Relaxed point defects in Cu2CdSnTe2Se2 (C2)

Each is one defect in a periodic cell, named by the atoms that it adds and removes. Nearby atoms may have rearranged, and its site needn't be the most stable one. Unless it was free, the lattice is the bulk crystal's, which may come from another functional.

Cd in place of one Se atom (Cd7Cu12Se11Sn6Te12, charge +2), relaxed in r2SCAN+rVV10:
48
Lattice="-3.9189 9.03 -5.4119 3.9189 9.03 5.4119 5.405 0 -10.744" pbc="T T T"
Se 2.244 7.445 -14.018
Cu 2.727 8.98 -12.238
Te 0.947 10.627 -11.475
Cd 5.286 5.906 -10.774
Cd 5.422 11.9 -10.714
Cd 5.317 17.922 -10.659
Te 3.13 7.541 -10.136
Te 3.182 13.503 -10.121
Cu 1.277 11.965 -9.336
Cu 1.311 5.967 -9.215
Se -0.43 7.531 -8.655
Cd 6.825 4.739 -8.57
Se 6.181 10.506 -8.596
Sn 4.171 3.319 -8.189
Sn 4.036 9.154 -8.065
Sn 4.03 15.13 -8
Se 1.911 4.453 -7.479
Se 1.881 10.505 -7.514
Cu 0.136 8.991 -6.833
Cu 6.705 11.942 -6.74
Cu 6.995 6.328 -6.391
Te -1.777 10.495 -5.98
Te 4.838 7.539 -5.936
Te 4.88 13.534 -5.888
Cd 2.647 5.833 -5.352
Cd 2.718 11.813 -5.361
Cd 2.733 17.971 -5.372
Te 0.468 7.514 -4.773
Te 0.532 13.593 -4.801
Te 7.064 10.529 -4.657
Cu -0.914 11.735 -3.982
Cu -1.361 5.957 -3.874
Cu 5.22 8.935 -3.826
Se 3.468 4.463 -3.226
Se 3.477 10.465 -3.198
Sn 1.319 3.125 -2.653
Sn 1.334 9.084 -2.669
Sn 1.406 15.167 -2.641
Se -0.856 4.429 -2.079
Se 5.82 7.489 -2.03
Se -0.813 10.436 -2.037
Cu 4.021 6.006 -1.471
Cu 4.039 12.005 -1.455
Te 2.208 13.545 -0.553
Te 2.163 7.486 -0.53
Te 4.433 10.561 0.617
Cu 2.543 9.06 1.427
Se 3.188 7.574 3.227

Cd in place of one Se atom (Cd7Cu12Se11Sn6Te12, charge -2), relaxed in r2SCAN+rVV10:
48
Lattice="-3.9189 9.03 -5.4119 3.9189 9.03 5.4119 5.405 0 -10.744" pbc="T T T"
Cd 1.479 8.935 -15.87
Se 2.267 7.399 -13.927
Cu 2.776 8.949 -12.178
Te 0.782 10.351 -11.406
Te 2.975 13.371 -10.854
Cd 5.341 11.911 -10.74
Cd 5.459 5.607 -10.471
Te 3.279 7.471 -10.129
Cu 1.225 11.94 -9.474
Cu 1.374 6.041 -9.184
Se -0.431 7.52 -8.589
Se 6.111 10.587 -8.577
Cd 6.809 4.573 -8.362
Sn 3.938 14.907 -8.241
Sn 3.994 9.166 -8.06
Sn 4.132 3.304 -8.034
Se 1.893 10.614 -7.536
Se 1.79 4.439 -7.44
Cu 0.167 9.064 -6.829
Cu 6.739 12.013 -6.723
Cu 7.068 6.582 -6.524
Te -1.749 10.552 -5.97
Te 4.825 7.562 -5.933
Te 4.947 13.627 -5.849
Cd 2.684 5.775 -5.379
Cd 2.835 11.92 -5.386
Cd 2.582 17.773 -5.361
Te 0.54 7.53 -4.804
Te 0.648 13.645 -4.802
Te 7.103 10.55 -4.653
Cu -0.791 11.788 -4.004
Cu -1.315 5.993 -3.864
Cu 5.261 8.976 -3.826
Se 3.469 10.496 -3.252
Se 3.49 4.449 -3.212
Sn 1.301 3.131 -2.669
Sn 1.373 9.091 -2.671
Sn 1.369 15.2 -2.573
Se 5.761 7.441 -2.074
Se -0.792 10.413 -2.104
Se -0.816 4.493 -2.041
Cu 3.952 6.022 -1.454
Cu 3.958 11.962 -1.43
Te 2.069 7.5 -0.547
Te 2.157 13.536 -0.489
Te 4.384 10.548 0.627
Cu 2.426 9.107 1.391
Se 3.322 7.844 3.271

Cd in place of one Se atom (Cd7Cu12Se11Sn6Te12, charge +1, atomic moments summing to 0.7 μB), relaxed in r2SCAN+rVV10:
48
Lattice="-3.9189 9.03 -5.4119 3.9189 9.03 5.4119 5.405 0 -10.744" pbc="T T T"
Se 2.253 7.452 -14.019
Cu 2.733 8.973 -12.227
Te 0.94 10.622 -11.483
Cd 5.329 5.878 -10.733
Cd 5.388 11.895 -10.708
Cd 5.333 17.968 -10.633
Te 3.151 7.52 -10.137
Te 3.159 13.512 -10.126
Cu 1.266 11.946 -9.336
Cu 1.31 5.97 -9.215
Se -0.432 7.53 -8.656
Cd 6.852 4.746 -8.568
Se 6.164 10.495 -8.599
Sn 4.125 3.37 -8.202
Sn 4.027 9.134 -8.053
Sn 4.032 15.142 -8.009
Se 1.815 4.431 -7.466
Se 1.883 10.499 -7.503
Cu 0.125 8.988 -6.831
Cu 6.71 11.94 -6.76
Cu 7.012 6.313 -6.429
Te -1.757 10.524 -5.971
Te 4.834 7.495 -5.941
Te 4.911 13.552 -5.902
Cd 2.627 5.804 -5.375
Cd 2.764 11.824 -5.375
Cd 2.737 17.981 -5.378
Te 0.467 7.51 -4.772
Te 0.608 13.599 -4.819
Te 7.049 10.527 -4.67
Cu -0.868 11.772 -3.981
Cu -1.361 5.95 -3.87
Cu 5.222 8.927 -3.846
Se 3.472 4.465 -3.228
Se 3.468 10.453 -3.218
Sn 1.323 3.128 -2.656
Sn 1.33 9.098 -2.673
Sn 1.402 15.173 -2.635
Se -0.846 4.435 -2.068
Se -0.821 10.444 -2.052
Se 5.822 7.491 -2.037
Cu 4.02 6.007 -1.473
Cu 3.981 11.958 -1.429
Te 2.167 7.505 -0.544
Te 2.171 13.534 -0.539
Te 4.426 10.549 0.642
Cu 2.535 9.05 1.444
Se 3.221 7.616 3.265

Cd in place of one Te atom (Cd7Cu12Se12Sn6Te11, charge +2), relaxed in r2SCAN+rVV10:
48
Lattice="-3.9189 9.03 -5.4119 3.9189 9.03 5.4119 5.405 0 -10.744" pbc="T T T"
Se 2.18 7.511 -14.123
Cu 3.048 8.796 -12.361
Cd 1.345 10.449 -11.025
Cd 5.392 5.897 -10.741
Te 3.186 13.578 -10.278
Te 3.15 7.607 -10.151
Cu 1.353 5.97 -9.277
Cu 1.456 12.236 -8.989
Se -0.392 7.517 -8.684
Se 6.284 10.557 -8.652
Se 6.171 4.484 -8.635
Sn 4.146 9.21 -8.068
Sn 3.996 15.139 -8.069
Sn 4.142 2.989 -7.86
Se 1.999 4.479 -7.509
Se 1.922 10.487 -7.513
Cu 6.752 6.057 -6.946
Cu 0.112 8.999 -6.87
Cu 6.764 12.085 -6.871
Te 4.931 7.587 -5.975
Te -1.701 10.583 -6.008
Te 4.903 13.581 -5.963
Cd 2.692 5.969 -5.453
Cd 9.263 9.013 -5.392
Cd 2.714 11.922 -5.357
Cd 2.763 17.958 -5.367
Te 0.49 7.583 -4.795
Te 0.511 13.591 -4.825
Te 7.14 10.674 -4.719
Cu -1.357 12.068 -3.951
Cu -1.375 6.065 -3.934
Cu 5.313 9.087 -3.924
Se 3.464 4.575 -3.303
Se 3.498 10.536 -3.242
Sn 1.355 3.168 -2.68
Sn 1.358 9.166 -2.682
Sn 1.342 15.195 -2.704
Se -0.779 4.55 -2.156
Se 5.862 7.593 -2.099
Se -0.838 10.55 -2.135
Cu 4.108 6.044 -1.48
Cu 4.08 12.089 -1.483
Te 2.213 7.539 -0.592
Te 2.217 13.614 -0.59
Cd 0.039 11.946 -0.02
Te 4.516 10.606 0.565
Cu 2.644 9.041 1.426
Se 3.144 7.551 3.254

Cd in place of one Te atom (Cd7Cu12Se12Sn6Te11, charge -2), loosely relaxed in r2SCAN+rVV10:
48
Lattice="-3.9189 9.03 -5.4119 3.9189 9.03 5.4119 5.405 0 -10.744" pbc="T T T"
Se 2.311 7.652 -14.039
Cu 3.22 8.862 -12.272
Cd 1.411 10.581 -11.068
Cd -0.839 9.124 -10.831
Te 2.91 13.039 -10.509
Te 3.145 7.62 -10.116
Cu 1.291 5.99 -9.325
Se 6.144 4.59 -8.85
Cu 1.313 12.105 -8.794
Se -0.469 7.512 -8.668
Se 6.319 10.496 -8.635
Sn 3.907 15.239 -8.448
Sn 4.128 9.209 -8.019
Sn 4.199 2.997 -7.92
Se 1.947 4.453 -7.589
Se 1.915 10.452 -7.282
Cu 6.656 5.894 -6.9
Cu 6.704 12.084 -6.865
Cu 0.044 8.962 -6.837
Te 4.893 13.743 -6.132
Te -1.734 10.605 -6.025
Te 4.957 7.55 -5.925
Cd 2.735 5.877 -5.541
Cd 9.28 8.985 -5.324
Cd 2.85 12.056 -5.328
Te 0.579 7.544 -4.791
Te 7.106 10.648 -4.785
Te 0.539 13.593 -4.809
Cu -1.383 12.088 -3.962
Cu -1.351 6.13 -3.92
Cu 5.326 9.038 -3.848
Se 3.441 4.591 -3.261
Se 3.544 10.58 -3.231
Sn 1.311 3.186 -2.712
Sn 1.403 9.217 -2.737
Sn 1.35 15.18 -2.681
Se -0.835 4.549 -2.183
Se -0.749 10.609 -2.167
Se 5.833 7.675 -1.952
Cu 4.115 6.077 -1.458
Cu 4.057 12.06 -1.386
Te 2.183 7.587 -0.624
Te 2.185 13.611 -0.534
Cd -0.071 6.013 -0.115
Cd 0.041 11.906 0.051
Te 4.533 10.518 0.615
Cu 2.689 8.944 1.504
Se 3.109 7.439 3.353

Cd in place of one Te atom (Cd7Cu12Se12Sn6Te11, charge -4), relaxed in r2SCAN+rVV10:
48
Lattice="-3.9189 9.03 -5.4119 3.9189 9.03 5.4119 5.405 0 -10.744" pbc="T T T"
Se 2.405 7.42 -14.13
Se 3.92 10.603 -12.74
Cu 2.962 8.567 -12.194
Cd 1.541 10.703 -11.242
Cd 5.255 11.879 -10.821
Cd -0.675 9.258 -10.746
Te 2.837 13.27 -10.367
Te 3.102 7.492 -9.974
Cu 1.224 5.852 -9.309
Se 6.119 4.719 -8.938
Cu 1.203 12.007 -8.924
Se -0.444 7.481 -8.662
Se 6.309 10.538 -8.73
Sn 3.843 15.344 -8.358
Sn 4.119 9.262 -8.024
Sn 4.225 3.125 -7.945
Se 1.953 4.472 -7.504
Se 1.897 10.488 -7.296
Cu 6.681 5.934 -6.95
Cu 6.702 12.008 -6.872
Cu 0.154 8.863 -6.788
Te 4.892 13.696 -6.164
Te -1.612 10.6 -6.055
Te 4.986 7.572 -5.948
Cd 2.69 5.987 -5.475
Cd -3.78 8.954 -5.375
Cd 2.872 12.013 -5.26
Te 7.299 10.626 -4.793
Te 0.501 13.519 -4.756
Te 0.602 7.605 -4.634
Cu -1.231 5.914 -4.044
Cu -1.527 12.06 -3.932
Cu 5.626 8.893 -3.832
Se 3.863 10.498 -3.382
Se 3.446 4.625 -3.23
Sn 1.329 3.184 -2.712
Sn 1.348 9.748 -2.723
Sn 1.353 15.165 -2.688
Se -0.831 4.507 -2.158
Se 5.804 7.724 -1.749
Cu 4.1 11.927 -1.479
Cu 4.036 6.086 -1.371
Te 2.146 7.744 -0.727
Te 2.166 13.435 -0.635
Cd -0.049 6.174 -0.252
Te 4.58 10.495 0.615
Cu 2.681 8.947 1.472
Se 3.139 7.479 3.357

Cd in place of one Te atom (Cd7Cu12Se12Sn6Te11, charge +1, atomic moments summing to 0.7 μB), relaxed in r2SCAN+rVV10:
48
Lattice="-3.9189 9.03 -5.4119 3.9189 9.03 5.4119 5.405 0 -10.744" pbc="T T T"
Se 2.191 7.523 -14.118
Cu 3.068 8.806 -12.345
Cd 1.322 10.425 -11.001
Cd 5.39 5.9 -10.756
Cd -1.108 8.958 -10.769
Te 3.184 13.574 -10.271
Te 3.177 7.587 -10.15
Cu 1.343 5.983 -9.294
Cu 1.47 12.216 -8.987
Se 6.169 4.516 -8.664
Se -0.412 7.506 -8.666
Se 6.274 10.549 -8.659
Sn 4.134 9.207 -8.066
Sn 3.999 15.154 -8.072
Sn 4.15 2.998 -7.845
Se 1.965 4.479 -7.538
Se 1.936 10.5 -7.462
Cu 6.739 6.049 -6.933
Cu 0.107 9.014 -6.876
Cu 6.776 12.079 -6.875
Te 4.92 7.584 -5.973
Te -1.711 10.591 -6.014
Te 4.92 13.588 -5.978
Cd 2.68 5.948 -5.483
Cd 9.255 9.02 -5.385
Cd 2.741 11.94 -5.331
Te 0.494 7.589 -4.799
Te 0.522 13.589 -4.822
Te 7.133 10.684 -4.736
Cu -1.372 12.08 -3.961
Cu -1.374 6.072 -3.947
Cu 5.33 9.072 -3.92
Se 3.477 4.565 -3.314
Se 3.51 10.522 -3.23
Sn 1.355 3.171 -2.695
Sn 1.35 9.177 -2.683
Sn 1.345 15.193 -2.697
Se -0.78 4.55 -2.174
Se 5.867 7.598 -2.081
Se -0.849 10.567 -2.148
Cu 4.115 6.036 -1.488
Cu 4.067 12.076 -1.471
Te 2.213 7.534 -0.607
Te 2.203 13.606 -0.589
Cd 0.026 11.941 -0.02
Te 4.505 10.59 0.571
Cu 2.637 9.017 1.429
Se 3.144 7.542 3.268

Cd in place of one Sn atom (Cd7Cu12Se12Sn5Te12, charge -2), loosely relaxed in r2SCAN+rVV10:
48
Lattice="-3.9189 9.03 -5.4119 3.9189 9.03 5.4119 5.405 0 -10.744" pbc="T T T"
Se 2.283 7.521 -14.054
Cu 2.803 8.993 -12.209
Te 0.991 10.579 -11.362
Cd -1.164 8.981 -10.801
Cd 5.327 11.924 -10.756
Cd 5.44 5.833 -10.662
Te 3.231 7.516 -10.163
Te 3.162 13.593 -10.139
Cu 1.356 5.997 -9.286
Cu 1.347 11.991 -9.277
Se -0.437 7.52 -8.684
Se 6.172 10.51 -8.663
Se 6.268 4.503 -8.608
Cd 4.054 3.191 -8.059
Sn 4.052 9.13 -8.06
Sn 4.053 15.208 -8.057
Se 1.839 4.498 -7.504
Se 1.932 10.51 -7.459
Cu 0.13 8.996 -6.869
Cu 6.766 6.003 -6.826
Cu 6.763 11.98 -6.846
Te 4.878 7.517 -5.958
Te -1.7 10.576 -5.996
Te 4.954 13.587 -5.977
Cd 2.666 5.841 -5.458
Cd 2.778 11.922 -5.364
Cd 9.276 8.983 -5.314
Te 0.507 7.552 -4.781
Te 7.119 10.579 -4.754
Te 0.562 13.562 -4.795
Cu -1.351 5.99 -3.925
Cu 5.307 8.993 -3.91
Cu -1.32 12.025 -3.911
Se 3.494 4.505 -3.264
Se 3.517 10.491 -3.247
Sn 1.352 3.155 -2.688
Sn 1.351 9.171 -2.686
Sn 1.352 15.199 -2.687
Se -0.79 4.505 -2.114
Se 5.823 7.522 -2.064
Se -0.815 10.491 -2.128
Cu 4.017 12.022 -1.461
Cu 4.054 5.992 -1.449
Te 2.19 7.549 -0.593
Te 2.137 13.562 -0.58
Te 4.401 10.572 0.622
Cu 2.569 8.994 1.496
Se 3.145 7.523 3.312

Sn in place of one Se atom (Cd6Cu12Se11Sn7Te12, charge -2), loosely relaxed in r2SCAN+rVV10:
48
Lattice="-3.9189 9.03 -5.4119 3.9189 9.03 5.4119 5.405 0 -10.744" pbc="T T T"
Cd 1.539 9.006 -16.019
Se 2.262 7.48 -13.987
Cu 2.776 9.057 -12.241
Te 0.842 10.511 -11.4
Cd 5.307 11.925 -10.77
Cd 5.321 5.78 -10.606
Te 3.136 13.66 -10.32
Te 3.163 7.576 -10.19
Cu 1.367 12.022 -9.405
Cu 1.404 5.978 -9.243
Se -0.44 7.451 -8.687
Se 6.167 10.511 -8.674
Sn 6.549 4.54 -8.525
Sn 4.138 3.292 -8.089
Sn 4.042 9.136 -8.082
Sn 4.027 15.087 -8.052
Se 1.836 4.44 -7.463
Se 1.93 10.561 -7.55
Cu 0.193 8.991 -6.955
Cu 6.785 6.31 -6.772
Cu 6.776 11.946 -6.842
Te -1.638 10.535 -6.063
Te 4.825 7.629 -5.879
Te 4.99 13.543 -5.912
Cd 2.672 5.863 -5.423
Cd 2.803 11.885 -5.405
Cd 2.64 17.894 -5.366
Te 0.511 7.578 -4.816
Te 0.622 13.55 -4.836
Te 7.125 10.569 -4.702
Cu -1.148 11.877 -3.99
Cu -1.337 6.026 -3.915
Cu 5.276 9.061 -3.795
Se 3.492 4.482 -3.287
Se 3.467 10.537 -3.227
Sn 1.335 3.156 -2.684
Sn 1.322 15.178 -2.68
Sn 1.39 9.085 -2.629
Se -0.818 4.487 -2.143
Se 5.801 7.479 -2.078
Se -0.757 10.453 -2.146
Cu 4.039 5.962 -1.478
Cu 3.956 12.01 -1.415
Te 2.164 7.448 -0.553
Te 2.124 13.581 -0.547
Te 4.389 10.564 0.628
Cu 2.543 8.993 1.44
Se 3.228 7.682 3.341

Sn in place of one Se atom (Cd6Cu12Se11Sn7Te12, charge -1, atomic moments summing to 0.6 μB), relaxed in r2SCAN+rVV10:
48
Lattice="-3.9189 9.03 -5.4119 3.9189 9.03 5.4119 5.405 0 -10.744" pbc="T T T"
Cd 1.505 8.992 -16.033
Se 2.268 7.485 -14.002
Cu 2.762 9.044 -12.233
Te 0.851 10.521 -11.39
Cd 5.341 5.762 -10.664
Cd 5.348 11.914 -10.743
Te 3.189 7.56 -10.193
Te 3.179 13.613 -10.185
Cu 1.328 12.014 -9.374
Cu 1.381 6.001 -9.27
Se -0.428 7.488 -8.665
Se 6.159 10.5 -8.637
Sn 6.549 4.591 -8.53
Sn 4.13 3.265 -8.095
Sn 4.022 9.135 -8.089
Sn 4.036 15.146 -8.018
Se 1.853 4.451 -7.501
Se 1.903 10.542 -7.533
Cu 0.148 9.005 -6.897
Cu 6.759 11.967 -6.829
Cu 6.923 6.273 -6.645
Te 4.837 7.545 -5.956
Te -1.69 10.572 -6.015
Te 4.957 13.557 -5.923
Cd 2.65 5.838 -5.418
Cd 2.779 11.88 -5.408
Cd 2.643 17.902 -5.362
Te 0.493 7.555 -4.807
Te 0.625 13.604 -4.84
Te 7.105 10.563 -4.71
Cu -1.04 11.906 -3.961
Cu -1.359 5.998 -3.932
Cu 5.273 8.989 -3.878
Se 3.476 4.493 -3.267
Se 3.491 10.5 -3.266
Sn 1.323 3.155 -2.694
Sn 1.378 9.113 -2.676
Sn 1.355 15.189 -2.662
Se -0.835 4.478 -2.155
Se 5.797 7.489 -2.084
Se -0.774 10.46 -2.116
Cu 4.005 6.003 -1.48
Cu 3.995 12 -1.465
Te 2.137 7.501 -0.592
Te 2.153 13.551 -0.57
Te 4.388 10.568 0.612
Cu 2.53 9.01 1.42
Se 3.237 7.679 3.305

Sn in place of one Te atom (Cd6Cu12Se12Sn7Te11, charge -2), loosely relaxed in r2SCAN+rVV10:
48
Lattice="-3.9189 9.03 -5.4119 3.9189 9.03 5.4119 5.405 0 -10.744" pbc="T T T"
Se 2.365 7.481 -14.118
Cu 2.696 8.847 -12.23
Sn 1.239 10.636 -11.215
Cd -0.957 9.007 -10.892
Cd 5.295 11.89 -10.773
Te 3.023 13.437 -10.17
Te 3.143 7.51 -10.101
Cu 1.253 5.969 -9.288
Cu 1.235 11.985 -9.073
Se 6.137 4.589 -8.784
Se -0.48 7.514 -8.669
Se 6.221 10.524 -8.656
Sn 4.038 15.222 -8.228
Sn 4.072 9.173 -8.06
Sn 4.149 3.094 -7.927
Se 1.93 4.485 -7.533
Se 1.917 10.47 -7.368
Cu 6.73 5.898 -6.863
Cu 0.113 8.93 -6.815
Cu 6.712 12.02 -6.835
Te 4.954 7.541 -5.978
Te -1.678 10.585 -6.012
Te 4.897 13.646 -6.045
Cd 2.698 5.925 -5.449
Cd 2.78 11.967 -5.314
Te 7.208 10.619 -4.753
Te 0.481 13.536 -4.778
Te 0.541 7.549 -4.719
Cu -1.31 5.919 -3.981
Cu 5.432 8.962 -3.901
Cu -1.43 12.019 -3.878
Se 3.697 10.524 -3.308
Se 3.457 4.57 -3.23
Sn 1.357 3.143 -2.703
Sn 1.324 9.457 -2.734
Sn 1.339 15.161 -2.685
Se -0.798 4.475 -2.142
Se -1.116 10.488 -2.054
Se 5.824 7.515 -2.037
Cu 4.077 11.989 -1.451
Cu 3.998 6.056 -1.39
Te 2.159 7.688 -0.648
Te 2.151 13.479 -0.608
Cd -0.004 6.02 -0.125
Cd 0.038 17.979 -0.01
Te 4.506 10.521 0.611
Cu 2.627 9.004 1.507
Se 3.118 7.476 3.324

Sn in place of one Te atom (Cd6Cu12Se12Sn7Te11, charge -1, atomic moments summing to 0.7 μB), relaxed in r2SCAN+rVV10:
48
Lattice="-3.9189 9.03 -5.4119 3.9189 9.03 5.4119 5.405 0 -10.744" pbc="T T T"
Se 2.298 7.55 -14.083
Cu 2.9 8.883 -12.22
Sn 1.25 10.574 -11.182
Cd -1.005 9.042 -10.878
Cd 5.379 17.995 -10.776
Cd 5.359 11.915 -10.744
Te 3.106 13.502 -10.171
Te 3.165 7.521 -10.103
Cu 1.279 5.976 -9.274
Cu 1.336 12.042 -9.069
Se 6.128 4.548 -8.736
Se -0.489 7.506 -8.692
Se 6.234 10.502 -8.655
Sn 4.027 15.231 -8.145
Sn 4.076 9.179 -8.045
Sn 4.13 3.047 -7.9
Se 1.924 4.467 -7.53
Se 1.894 10.467 -7.39
Cu 6.726 5.929 -6.866
Cu 0.061 8.953 -6.858
Cu 6.731 12.014 -6.848
Te 4.935 7.552 -5.957
Te -1.721 10.589 -6.013
Te 4.911 13.624 -6.012
Cd 2.688 5.922 -5.469
Cd 2.745 11.976 -5.34
Te 0.503 7.549 -4.771
Te 0.478 13.552 -4.785
Te 7.149 10.627 -4.736
Cu -1.369 5.992 -3.948
Cu 5.353 9.002 -3.88
Cu -1.421 12.031 -3.901
Se 3.445 4.532 -3.288
Se 3.577 10.524 -3.28
Sn 1.329 3.138 -2.718
Sn 1.355 9.268 -2.721
Sn 1.334 15.17 -2.691
Se -0.811 4.497 -2.152
Se -0.896 10.514 -2.105
Se 5.805 7.53 -2.046
Cu 4.047 5.991 -1.458
Cu 4.059 12.001 -1.451
Te 2.188 7.589 -0.642
Te 2.177 13.538 -0.594
Cd -0.01 5.953 -0.082
Te 4.47 10.528 0.604
Cu 2.626 8.979 1.468
Se 3.108 7.482 3.303

Sn in place of one Cu atom (Cd6Cu11Se12Sn7Te12, charge +3), loosely relaxed in r2SCAN+rVV10:
48
Lattice="-3.9189 9.03 -5.4119 3.9189 9.03 5.4119 5.405 0 -10.744" pbc="T T T"
Se 2.284 7.468 -14.049
Cu 2.737 8.981 -12.257
Te 0.985 10.573 -11.346
Cd 5.289 17.872 -10.673
Cd 5.43 12.018 -10.619
Te 3.174 7.574 -10.17
Te 3.184 13.576 -10.135
Cu 1.35 6.006 -9.294
Cu 1.361 12.008 -9.282
Se -0.412 7.517 -8.674
Se 6.076 4.633 -8.57
Se 6.197 10.504 -8.61
Sn 4.062 9.147 -8.073
Sn 3.944 3.06 -8.029
Sn 4.048 15.179 -8.044
Se 1.906 4.528 -7.497
Se 1.925 10.507 -7.508
Cu 0.241 8.939 -6.865
Cu 6.814 6.041 -6.751
Cu 6.712 12.006 -6.825
Te -1.777 10.431 -6.205
Te 4.906 7.545 -5.973
Te 4.921 13.595 -5.951
Cd 2.718 5.915 -5.378
Cd 2.855 11.802 -5.427
Cd 2.703 17.957 -5.373
Te 0.733 13.693 -4.865
Te 0.474 7.513 -4.781
Te 7.08 10.55 -4.766
Sn -1.322 12.038 -3.956
Cu -1.351 5.947 -3.904
Cu 5.277 8.954 -3.882
Se 3.528 4.502 -3.265
Se 3.54 10.498 -3.247
Sn 1.318 3.256 -2.81
Sn 1.454 9.085 -2.744
Sn 1.387 15.26 -2.548
Se -0.834 4.476 -2.094
Se 5.835 7.51 -2.062
Se -0.761 10.408 -1.971
Cu 4.011 6.045 -1.525
Cu 4.104 12.005 -1.476
Te 2.218 7.574 -0.552
Te 2.256 13.537 -0.577
Cd -0.036 5.997 -0.105
Te 4.417 10.563 0.606
Cu 2.579 9.041 1.502
Se 3.12 7.532 3.273

Sn in place of one Cu atom (Cd6Cu11Se12Sn7Te12, charge +1), relaxed in r2SCAN+rVV10:
48
Lattice="-3.9189 9.03 -5.4119 3.9189 9.03 5.4119 5.405 0 -10.744" pbc="T T T"
Se 2.294 7.47 -14.115
Cu 2.702 8.914 -12.289
Te 1.036 10.639 -11.472
Cd 5.441 11.86 -10.682
Te 3.027 7.582 -10.153
Te 3.218 13.523 -10.216
Cu 1.257 5.967 -9.265
Cu 1.379 11.987 -9.323
Se 5.631 5.047 -8.659
Se -0.442 7.565 -8.665
Se 6.229 10.467 -8.587
Sn 3.909 3.225 -8.08
Sn 4.067 9.125 -8.089
Sn 4.088 15.141 -8.118
Se 1.762 4.484 -7.466
Se 1.958 10.527 -7.514
Cu 0.217 9.009 -6.86
Cu 6.731 6.065 -6.761
Cu 6.753 11.993 -6.819
Te -1.653 10.602 -5.995
Te 4.94 13.579 -5.973
Te 4.872 7.618 -5.901
Cd 2.72 5.896 -5.436
Cd 2.842 11.812 -5.387
Cd 2.779 17.988 -5.424
Te 0.707 13.602 -4.872
Te 0.515 7.515 -4.813
Te 7.158 10.572 -4.752
Cu -1.329 5.966 -3.959
Cu 5.326 9.034 -3.851
Sn -1.522 12.219 -3.431
Se 3.54 4.483 -3.322
Se 3.551 10.504 -3.209
Sn 1.387 3.175 -2.721
Sn 1.558 8.969 -2.698
Sn 1.372 15.215 -2.675
Se -0.807 4.45 -2.185
Se 5.912 7.508 -2.103
Se -0.563 10.055 -1.799
Cu 4.157 5.97 -1.564
Cu 3.995 11.953 -1.359
Te 2.331 7.435 -0.551
Te 2.164 13.555 -0.599
Cd -0.143 6.161 -0.319
Cd 0.038 17.98 -0.023
Te 4.445 10.504 0.666
Cu 2.575 8.959 1.495
Se 3.131 7.495 3.307

Sn in place of one Cu atom (Cd6Cu11Se12Sn7Te12, charge +2, atomic moments summing to 0.7 μB), relaxed in r2SCAN+rVV10:
48
Lattice="-3.9189 9.03 -5.4119 3.9189 9.03 5.4119 5.405 0 -10.744" pbc="T T T"
Se 2.281 7.485 -14.071
Cu 2.735 8.957 -12.26
Te 1.004 10.596 -11.382
Cd 5.362 17.92 -10.73
Cd 5.437 11.97 -10.614
Te 3.121 7.574 -10.152
Te 3.198 13.563 -10.143
Cu 1.334 5.975 -9.286
Cu 1.366 12.007 -9.29
Se -0.421 7.502 -8.69
Se 5.878 4.81 -8.569
Se 6.228 10.476 -8.597
Sn 4.075 9.141 -8.077
Sn 4.062 15.176 -8.056
Sn 3.929 3.131 -8.026
Se 1.844 4.513 -7.474
Se 1.953 10.518 -7.512
Cu 0.287 8.927 -6.903
Cu 6.749 11.991 -6.829
Cu 6.758 6.061 -6.718
Te -1.707 10.439 -6.221
Te 4.946 13.578 -5.965
Te 4.878 7.593 -5.922
Cd 2.703 5.921 -5.396
Cd 2.849 11.814 -5.406
Cd 2.728 17.971 -5.38
Te 0.735 13.666 -4.891
Te 0.48 7.531 -4.788
Te 7.128 10.572 -4.753
Cu -1.35 5.97 -3.919
Cu 5.306 9.014 -3.86
Sn -1.422 12.056 -3.819
Se 3.526 4.5 -3.296
Se 3.53 10.506 -3.23
Sn 1.342 3.214 -2.795
Sn 1.478 9.049 -2.707
Sn 1.366 15.231 -2.612
Se -0.817 4.47 -2.138
Se 5.865 7.526 -2.079
Se -0.669 10.272 -1.852
Cu 4.065 6.027 -1.555
Cu 4.037 12.004 -1.446
Te 2.25 7.506 -0.554
Te 2.211 13.561 -0.58
Cd -0.091 6.041 -0.165
Te 4.414 10.545 0.601
Cu 2.592 8.995 1.492
Se 3.107 7.504 3.287

Sn in place of one Cd atom (Cd5Cu12Se12Sn7Te12, charge +2), loosely relaxed in r2SCAN+rVV10:
48
Lattice="-3.9189 9.03 -5.4119 3.9189 9.03 5.4119 5.405 0 -10.744" pbc="T T T"
Se 2.254 7.5 -14.038
Cu 2.817 8.998 -12.247
Te 0.995 10.569 -11.357
Te 3.206 7.563 -10.159
Te 3.192 13.569 -10.173
Cu 1.357 5.981 -9.296
Cu 1.364 12.012 -9.282
Se -0.397 7.517 -8.67
Se 6.233 10.539 -8.651
Se 6.193 4.52 -8.629
Sn 3.997 3.093 -8.066
Sn 4.029 15.18 -8.068
Sn 4.106 9.21 -8.001
Se 1.902 4.489 -7.49
Se 1.914 10.496 -7.506
Cu 0.141 8.993 -6.857
Cu 6.798 6.012 -6.826
Cu 6.745 12.022 -6.832
Te 4.923 7.536 -5.959
Te -1.696 10.55 -5.977
Te 4.898 13.573 -5.97
Cd 2.708 5.903 -5.378
Cd 2.702 11.917 -5.379
Cd 2.707 17.933 -5.379
Te 0.491 7.532 -4.791
Te 7.11 10.544 -4.775
Te 0.507 13.572 -4.776
Cu -1.372 5.997 -3.919
Cu 5.269 8.993 -3.888
Cu -1.358 12.032 -3.918
Se 3.507 4.495 -3.261
Se 3.496 10.497 -3.252
Sn 1.305 9.212 -2.756
Sn 1.413 3.095 -2.696
Sn 1.387 15.18 -2.69
Se -0.787 4.508 -2.119
Se 5.81 7.51 -2.083
Se -0.827 10.534 -2.108
Cu 4.039 12.01 -1.473
Cu 4.051 5.982 -1.448
Te 2.201 7.565 -0.588
Te 2.217 13.569 -0.582
Sn 0.003 5.909 -0.007
Cd 0.002 11.954 -0.011
Cd 0.008 17.941 -0.002
Te 4.418 10.568 0.601
Cu 2.593 9.004 1.5
Se 3.167 7.506 3.285
